Monoclinic Cs2CuSnTeSe3 from first principles

This crystal was built from Cs2ZnSnTe4 (I-42m; itself a constructed crystal) by replacing 75% of the Te by Se in an ordered pattern, then replacing Zn by Cu.

HSE06: hybrid DFT (our DFT code), gave the structure
r2SCAN: meta-GGA DFT (our DFT code), relaxed for itself
MACE-MPA-0: machine-learned potential, relaxed for itself
PBEsol: plane-wave DFT (our DFT code), relaxed for itself

Computing times, on virtual CPUs of a shared AMD EPYC server
Method | k-points | One run
HSE06 (our DFT code) | 7×7×7 | 4 min on 16 CPUs
PBEsol (our DFT code) | 7×7×7 | 2.7 min on 4 CPUs
r2SCAN (our DFT code) | 7×7×7 | 3.3 min on 16 CPUs
r2SCAN (our DFT code, second run) | 7×7×7 | 2.5 min on 6 CPUs
MACE-MPA-0 | n/a | under 1 s on 1 CPU
One run is the wall time to compute the 8-atom cell from scratch, at fixed geometry with those k-points, plus any analysis of its bands, orbitals and charges, which differs between methods.

Spin-orbit coupling is left out of the properties listed below, though the crystal holds Te. The density of states is a broadened average over interpolated bands, and can be 20% or more from the value at the Fermi level itself. The spins were started parallel, and another order may lie lower.

Monoclinic, Cm (No. 8), with a = 7.227 Å, b = 13.129 Å, c = 6.880 Å, β = 121.4°
Cu 2a (0.006, 0, 0.020)
Sn 2a (0.521, 0, 0.003)
Se 4b (0.253, 0.3566, 0.004), 2a (0.395, 0, 0.291)
Te 2a (0.080, 0, 0.687)
Cs 4b (0.246, 0.2470, 0.496)

At 0 K, MACE-MPA-0 finds no imaginary vibration in a supercell of 64 atoms.

Property | HSE06 | r2SCAN | MACE-MPA-0 | PBEsol
Band gap (eV) | 0.92 | 0.24 | n/a | 0.00
Formation energy (eV/atom) | −0.695 | −0.739 | −0.619 | −0.577
Spin moment per atom (μB) | 0.12 | 0.12 | n/a | 0.10
Volume per atom (Å³) | 34.83 | 34.24 | 35.86 | 32.17
Bulk modulus (GPa) | n/a | n/a | 16 | n/a
Density of states at E_F (states/eV per atom) | n/a | n/a | n/a | 0.62

Local-orbital optB88-vdW in the program SIESTA disagrees on the density of states at E_F, giving 0.84 states/eV per atom.